Relaxed point defects in TiCr2 (Fd-3m)

Each is one defect in a periodic cell, named by the atoms that it adds and removes. Nearby atoms may have rearranged, and its site needn't be the most stable one. Unless it was free, the lattice is the bulk crystal's, which may come from another functional.

Zn in place of one Ti atom (Cr32Ti15Zn), relaxed in r2SCAN:
48
Lattice="-6.8229 6.8229 0 0 -6.8229 -6.8229 -6.8229 0 6.8229" pbc="T T T"
Cr -1.697 -5.122 -6.813
Cr -5.119 -1.699 -6.814
Cr -1.697 -6.812 -5.123
Cr -3.406 -5.112 -5.113
Cr -5.109 -3.408 -5.113
Cr -6.81 -1.699 -5.123
Ti -0.845 -4.264 -4.265
Ti -4.262 -0.847 -4.265
Cr -5.109 -5.112 -3.409
Cr -3.405 -3.407 -3.408
Cr -8.514 -1.693 -3.419
Cr -6.81 0.01 -3.413
Cr -5.119 1.701 -3.413
Ti -5.964 -2.556 -2.557
Ti -9.376 0.857 -2.557
Cr -5.119 -6.812 -1.7
Cr -6.81 -5.122 -1.7
Cr -8.514 -3.418 -1.694
Cr -1.702 -3.407 -1.705
Cr -10.239 -1.693 -1.694
Cr -3.405 -1.704 -1.705
Cr -5.109 0 -1.704
Cr -6.82 1.711 -1.704
Ti -7.673 -0.853 -0.854
Ti -4.257 2.564 -0.853
Ti -4.262 -4.264 -0.848
Ti -0.845 -0.847 -0.848
Cr -6.81 -3.412 0.009
Cr -5.109 -1.703 -0.001
Cr -10.232 0.01 0.009
Cr -3.406 0 -0.001
Cr -8.524 1.711 -0.001
Cr -6.82 3.415 -0.001
Ti -9.376 -2.556 0.856
Zn -12.788 0.856 0.855
Ti -5.965 0.855 0.855
Ti -9.376 4.267 0.854
Cr -5.119 -3.412 1.7
Cr -6.82 -1.703 1.71
Cr -8.524 0 1.71
Cr -10.232 1.701 1.7
Ti -4.257 -0.852 2.563
Ti -7.673 2.564 2.563
Cr -8.525 -1.704 3.415
Cr -6.82 0 3.414
Cr -10.239 3.404 3.403
Ti -9.376 0.855 4.266
Ti -12.789 4.267 4.266

Zn in place of one Cr atom (Cr31Ti16Zn), relaxed in r2SCAN:
48
Lattice="-6.8229 6.8229 0 0 -6.8229 -6.8229 -6.8229 0 6.8229" pbc="T T T"
Cr -3.408 -5.113 -5.115
Cr -5.111 -3.411 -5.114
Ti -0.856 -4.262 -4.263
Ti -4.26 -0.858 -4.263
Cr -5.152 1.67 -3.456
Cr -5.111 -5.113 -3.412
Cr -3.407 -3.409 -3.41
Cr -8.483 -1.663 -3.36
Cr -1.702 -1.704 -3.408
Cr -6.818 0.002 -3.41
Ti -5.957 -2.556 -2.557
Ti -9.376 0.864 -2.557
Cr -8.484 -3.36 -1.664
Cr -1.702 -3.407 -1.705
Cr -10.182 -1.663 -1.664
Cr -3.405 -1.704 -1.705
Cr -5.106 0.009 -1.702
Cr -6.811 1.715 -1.702
Ti -4.26 -4.262 -0.859
Ti -0.855 -0.857 -0.859
Ti -7.656 -0.835 -0.836
Ti -4.266 2.554 -0.835
Cr -6.818 -3.408 0.001
Cr -5.106 -1.7 0.007
Cr -10.228 0.004 0.003
Cr -3.406 0.003 0.002
Cr -8.52 1.715 0.007
Cr -6.818 3.414 0.002
Ti -12.803 0.841 0.841
Ti -9.369 4.274 0.838
Ti -9.376 -2.555 0.863
Ti -5.957 0.863 0.862
Cr -5.152 -3.456 1.669
Cr -6.811 -1.701 1.714
Cr -8.52 0.009 1.714
Cr -1.707 -0.003 1.704
Cr -10.279 1.669 1.668
Cr -6.823 5.114 1.704
Ti -4.266 -0.834 2.552
Ti -7.654 2.554 2.552
Cr -6.818 0.003 3.413
Zn -10.229 3.415 3.414
Ti -9.368 0.839 4.273
Ti -12.803 4.275 4.274
Cr -5.115 -0.003 5.113
Cr -6.823 1.705 5.113
Cr -8.529 1.706 6.819
Cr -11.938 5.114 6.819
